Relaxed point defects in BaSn3O4 (P-62c)

Each is one defect in a periodic cell, named by the atoms that it adds and removes. Nearby atoms may have rearranged, and its site needn't be the most stable one. Unless it was free, the lattice is the bulk crystal's, which may come from another functional.

One interstitial Si atom (Ba6O24SiSn18, charge +2), loosely relaxed in r2SCAN:
49
Lattice="7.7079 0 -6.0686 -3.8539 6.6752 -6.0686 3.8539 6.6752 6.0686" pbc="T T T"
Sn 2.025 5.503 -7.591
Sn 5.907 5.671 -7.643
Sn 3.803 9.028 -7.579
O 2.49 4.202 -6.059
O 6.79 6.721 -6.108
O 6.29 10.791 -6.055
O 6.237 2.684 -6.032
O 2.425 9.264 -6.035
O -0.651 6.673 -5.897
Sn -3.433 6.975 -5.582
O -0.012 8.833 -4.553
O 7.755 8.866 -4.553
Ba 3.918 11.146 -4.559
Sn 5.669 1.411 -4.463
O 3.827 2.311 -4.501
Ba 0.16 4.353 -4.547
Sn 3.843 4.483 -4.523
Ba 7.746 4.553 -4.521
Si -1.099 7.57 -4.549
Sn 5.891 7.762 -4.548
Sn 2.119 7.908 -4.529
Sn 7.663 10.937 -4.521
O -0.78 6.761 -3.154
O 6.218 2.694 -2.981
O 2.459 4.223 -2.994
O 6.795 6.687 -3.023
O 2.442 9.279 -3.017
O 6.313 10.786 -3.011
O 0.022 4.569 -1.575
Ba 3.888 2.369 -1.464
Sn -0.094 2.477 -1.52
Sn 9.615 5.481 -1.483
Sn 1.946 5.559 -1.495
Sn 5.91 5.622 -1.47
Ba 0.051 8.949 -1.495
Ba 7.706 8.892 -1.486
Sn 3.832 8.969 -1.498
O 3.988 11.131 -1.48
Sn 2.238 12.23 -1.519
O 7.733 4.484 -1.449
O 2.396 4.221 0.036
O 2.442 9.243 0.025
O 6.827 6.714 0.062
Sn 1.962 7.894 1.529
Sn 3.773 4.438 1.557
Sn 5.914 7.767 1.579
O 2.393 9.271 3.036
O 2.423 4.159 3.077
O 6.909 6.723 3.091

One interstitial Si atom (Ba6O24SiSn18, charge +4), loosely relaxed in r2SCAN:
49
Lattice="7.7079 0 -6.0686 -3.8539 6.6752 -6.0686 3.8539 6.6752 6.0686" pbc="T T T"
Sn 1.915 5.382 -7.83
Sn 5.874 5.474 -7.734
Sn 3.666 9.042 -7.6
O 2.537 4.232 -6.211
O 6.175 2.686 -6.106
O 6.568 6.547 -6.101
O -0.885 6.801 -6.052
O 2.291 9.323 -6.058
O 5.863 10.438 -5.911
Sn 3.874 4.366 -4.656
Sn 5.78 1.305 -4.579
O 3.814 2.292 -4.632
Ba 0.41 4.829 -4.593
Sn 5.294 7.087 -4.623
Si 6.133 9.61 -4.565
Ba 7.736 4.488 -4.513
Sn -1.864 7.819 -4.535
Sn 1.884 8.04 -4.524
O 7.634 9.004 -4.542
Ba 3.439 11.365 -4.538
O -0.036 8.923 -4.444
O 5.8 10.351 -3.172
O 6.133 2.681 -3.076
O 2.575 4.294 -3.08
O 6.511 6.611 -3.069
O -0.944 6.697 -3.055
O 2.345 9.342 -2.992
O 0.066 4.486 -1.652
Ba 7.673 8.717 -1.553
Ba 3.814 2.304 -1.497
Sn -0.092 2.407 -1.492
O 7.59 4.514 -1.484
Sn 1.973 5.501 -1.461
Sn 5.708 5.55 -1.479
Ba -0.053 8.747 -1.506
Sn 3.755 9.13 -1.518
Sn 9.524 5.332 -1.359
O 3.824 11.247 -1.443
Sn 1.972 12.384 -1.411
O 6.566 6.775 -0.01
O 2.363 4.157 0.056
O 2.357 9.298 0.17
Sn 2.697 7.71 1.506
Sn 5.828 7.906 1.528
Sn 1.252 10.572 1.53
Sn 3.734 4.357 1.628
O 2.364 9.249 2.897
O 6.616 6.819 3.065
O 2.339 4.097 3.163

One interstitial Si atom (Ba6O24SiSn18), loosely relaxed in r2SCAN:
49
Lattice="7.7079 0 -6.0686 -3.8539 6.6752 -6.0686 3.8539 6.6752 6.0686" pbc="T T T"
Sn 3.971 9.108 -7.679
Sn 1.958 5.451 -7.609
Sn 5.814 5.555 -7.638
O 2.422 4.133 -6.073
O -1.066 6.57 -6.063
O 6.713 6.67 -6.128
O 2.656 9.212 -6.111
O 6.389 10.883 -6.125
O 6.222 2.584 -6.022
Sn -2.453 7.298 -4.651
O 7.652 8.818 -4.655
O 0.338 9.096 -4.746
Sn 5.822 7.761 -4.591
Sn 2.064 7.917 -4.622
Sn 5.791 1.159 -4.535
O 3.859 2.22 -4.512
Sn 3.794 4.34 -4.538
Ba 0.019 4.47 -4.548
Ba 7.5 4.553 -4.538
Sn 7.74 10.966 -4.545
Ba 3.867 11.165 -4.545
O 6.349 2.609 -3.051
O -1.122 6.664 -3.123
O 6.286 10.797 -3.067
O 2.393 4.108 -3.035
O 6.701 6.716 -3.03
O 2.498 9.178 -3.039
Ba 4.054 2.095 -1.595
O -0.045 4.427 -1.584
Ba -0.015 8.886 -1.642
Sn -0.136 2.264 -1.499
O 7.818 4.585 -1.548
Sn 1.899 5.31 -1.464
Sn 5.879 5.569 -1.482
Sn 3.833 8.941 -1.493
Ba 7.662 8.887 -1.457
O 3.922 11.082 -1.506
Sn 2.08 12.137 -1.548
Sn 9.571 5.827 -1.153
O 2.307 3.707 -0.135
O 6.683 6.684 0.045
O 2.36 9.16 -0.034
Si 2.645 2.877 1.252
Sn 1.808 7.898 1.478
Sn 5.856 7.792 1.586
O 2.317 3.871 2.53
Sn 3.533 5.658 2.473
O 2.302 9.146 3.031
O 6.794 6.653 3.067

One interstitial Si atom (Ba6O24SiSn18, charge -2), loosely relaxed in r2SCAN:
49
Lattice="7.7079 0 -6.0686 -3.8539 6.6752 -6.0686 3.8539 6.6752 6.0686" pbc="T T T"
Sn 4.444 7.426 -10.766
Sn 5.901 5.629 -7.722
Sn 3.776 9.013 -7.662
Sn 1.937 5.533 -7.593
O 5.975 2.756 -6.184
O 6.73 6.715 -6.175
O 2.439 4.18 -6.102
O 2.411 9.137 -6.07
O 6.344 10.943 -6.047
O -0.905 6.802 -5.835
Sn 3.826 4.521 -4.583
Ba 7.744 4.504 -4.574
Sn 2.539 7.6 -4.649
Sn 5.924 7.839 -4.603
O 7.772 8.776 -4.593
Ba 3.95 11.085 -4.556
Sn 7.853 11.248 -4.594
Sn 5.584 1.493 -4.546
Ba 0.056 4.125 -4.504
Si -0.085 7.44 -4.534
O 3.691 2.309 -4.445
O -0.344 9.026 -4.431
O 6.736 6.642 -3.071
O -0.527 6.68 -3.148
O 2.494 9.085 -3.1
O 6.366 10.969 -3.076
O 6.087 2.781 -2.962
O 2.413 4.27 -3.047
Ba 7.679 8.977 -1.653
Sn 3.862 8.93 -1.567
Ba 3.803 2.386 -1.472
O -0.002 4.477 -1.523
Sn 1.848 5.575 -1.543
Sn 5.917 5.604 -1.481
Ba 0.038 9.015 -1.479
O 3.888 11.125 -1.466
Sn -0.086 2.236 -1.391
O 7.732 4.498 -1.449
Sn 9.608 5.621 -1.437
Sn 2.059 12.273 -1.418
O 2.414 4.283 -0.015
O 2.487 9.049 -0.038
O 6.851 6.68 0.067
Sn 1.89 7.762 1.507
Sn 3.75 4.447 1.552
Sn 5.856 7.714 1.572
O 2.431 9.045 3.042
O 2.418 4.331 3.109
O 6.817 6.678 3.121

One interstitial Si atom (Ba6O24SiSn18, charge -1, atomic moments summing to 0.5 μB), relaxed in r2SCAN:
49
Lattice="7.7079 0 -6.0686 -3.8539 6.6752 -6.0686 3.8539 6.6752 6.0686" pbc="T T T"
Sn 3.98 9.129 -7.679
Sn 1.93 5.449 -7.606
Sn 5.808 5.566 -7.645
O 2.405 4.137 -6.071
O 6.658 6.684 -6.125
O 2.656 9.216 -6.111
O 6.369 10.896 -6.105
O 6.246 2.596 -6.034
O -0.937 6.627 -6.029
O 0.324 9.091 -4.785
Sn -2.427 7.283 -4.676
Sn 5.81 1.168 -4.565
Sn 3.793 4.35 -4.551
Sn 5.797 7.808 -4.591
Sn 2.046 7.914 -4.629
O 7.62 8.842 -4.633
O 3.874 2.234 -4.526
Ba -0.016 4.424 -4.543
Ba 7.496 4.579 -4.528
Sn 7.734 10.962 -4.538
Ba 3.825 11.176 -4.528
O 6.359 2.595 -3.056
O -1.111 6.682 -3.11
O 6.26 10.809 -3.06
O 2.391 4.132 -3.049
O 6.649 6.733 -3.025
O 2.478 9.131 -3.014
Ba 4.057 2.104 -1.601
O -0.053 4.441 -1.599
O 7.81 4.595 -1.562
Ba -0.007 8.919 -1.621
Sn -0.128 2.251 -1.523
Sn 1.892 5.327 -1.468
Sn 5.865 5.582 -1.473
Sn 3.839 8.917 -1.483
Ba 7.668 8.88 -1.474
O 3.897 11.07 -1.511
Sn 2.065 12.174 -1.451
Sn 9.63 5.82 -1.205
O 2.309 3.716 -0.151
O 2.396 9.09 -0.008
O 6.673 6.698 0.051
Si 2.639 2.886 1.228
Sn 1.803 7.781 1.48
Sn 5.837 7.817 1.593
O 2.295 3.861 2.49
Sn 3.745 5.545 2.463
O 2.301 9.082 3.026
O 6.755 6.684 3.107

One interstitial Si atom (Ba6O24SiSn18, charge +1, atomic moments summing to 0.6 μB), loosely relaxed in r2SCAN:
49
Lattice="7.7079 0 -6.0686 -3.8539 6.6752 -6.0686 3.8539 6.6752 6.0686" pbc="T T T"
Sn 5.92 5.705 -7.67
Sn 1.985 5.539 -7.593
Sn 3.805 9.032 -7.625
O 6.071 2.694 -6.052
O 2.476 4.234 -6.068
O 6.793 6.742 -6.118
O 2.458 9.275 -6.057
O 6.301 10.814 -6.059
O -0.356 6.602 -5.892
Sn -3.299 7.113 -5.445
Si -0.933 7.491 -4.605
Sn 5.903 7.795 -4.567
Sn 2.208 7.897 -4.558
O 0.074 8.823 -4.553
O 7.751 8.895 -4.573
Sn 5.599 1.302 -4.487
O 3.733 2.338 -4.482
Ba 0.181 4.297 -4.531
Sn 3.83 4.465 -4.522
Ba 7.701 4.511 -4.521
Sn 7.679 10.991 -4.526
Ba 3.911 11.196 -4.543
O -0.668 6.73 -3.161
O 6.2 2.645 -3.013
O 2.443 4.249 -2.977
O 6.779 6.699 -3.039
O 2.48 9.255 -3.028
O 6.324 10.823 -3.02
Ba 3.883 2.336 -1.497
Sn -0.191 2.452 -1.455
O -0.005 4.55 -1.517
O 7.732 4.502 -1.485
Sn 1.92 5.545 -1.46
Sn 9.628 5.489 -1.487
Sn 5.896 5.621 -1.485
Ba 7.653 8.905 -1.471
Ba 0.087 8.967 -1.515
Sn 3.855 8.986 -1.508
O 3.99 11.129 -1.522
Sn 2.18 12.216 -1.459
O 2.379 4.174 0.043
O 2.454 9.222 0.016
O 6.749 6.715 0.07
Sn 3.77 4.416 1.546
Sn 1.937 7.893 1.532
Sn 5.85 7.779 1.602
O 2.359 9.27 3.044
O 2.422 4.151 3.071
O 6.79 6.761 3.151

One interstitial Si atom (Ba6O24SiSn18, charge +3, atomic moments summing to 0.7 μB), loosely relaxed in r2SCAN:
49
Lattice="7.7079 0 -6.0686 -3.8539 6.6752 -6.0686 3.8539 6.6752 6.0686" pbc="T T T"
Sn 4.287 6.954 -9.649
Sn 1.897 5.477 -7.642
Sn 6.117 5.535 -7.635
Sn 3.75 9.178 -7.625
O 6.21 2.754 -6.133
O 2.497 4.219 -6.137
O 6.857 6.699 -6.15
O 2.414 9.277 -6.087
O 6.249 10.817 -6.109
O -0.803 6.703 -5.938
Sn 5.718 1.5 -4.609
O 3.845 2.3 -4.583
Ba 0.2 4.279 -4.599
Sn 3.872 4.493 -4.605
Ba 7.83 4.583 -4.566
Sn 5.879 7.755 -4.625
Sn 2.155 7.882 -4.58
O 7.733 8.898 -4.611
Sn 7.546 10.946 -4.566
Ba 3.823 11.2 -4.566
Si -1.025 7.486 -4.522
O -0.021 8.799 -4.545
O -0.54 6.608 -3.206
O 6.203 2.786 -3.07
O 2.523 4.219 -3.065
O 6.777 6.724 -3.084
O 2.433 9.256 -3.076
O 6.181 10.746 -3.058
Sn -0.076 2.307 -1.523
Ba 3.852 2.324 -1.525
O 0.145 4.443 -1.547
O 7.744 4.569 -1.504
Sn 2.039 5.526 -1.537
Sn 9.66 5.534 -1.517
Sn 5.884 5.676 -1.533
Ba 7.666 8.896 -1.548
Ba 0.096 8.954 -1.527
Sn 3.807 9.005 -1.535
O 3.869 11.168 -1.473
Sn 2.08 12.31 -1.478
O 2.478 4.184 -0.005
O 6.804 6.73 0.021
O 2.408 9.232 -0.014
Sn 3.81 4.402 1.537
Sn 5.904 7.784 1.543
Sn 1.95 7.916 1.514
O 2.404 9.287 3.016
O 2.429 4.182 3.055
O 6.832 6.732 3.083
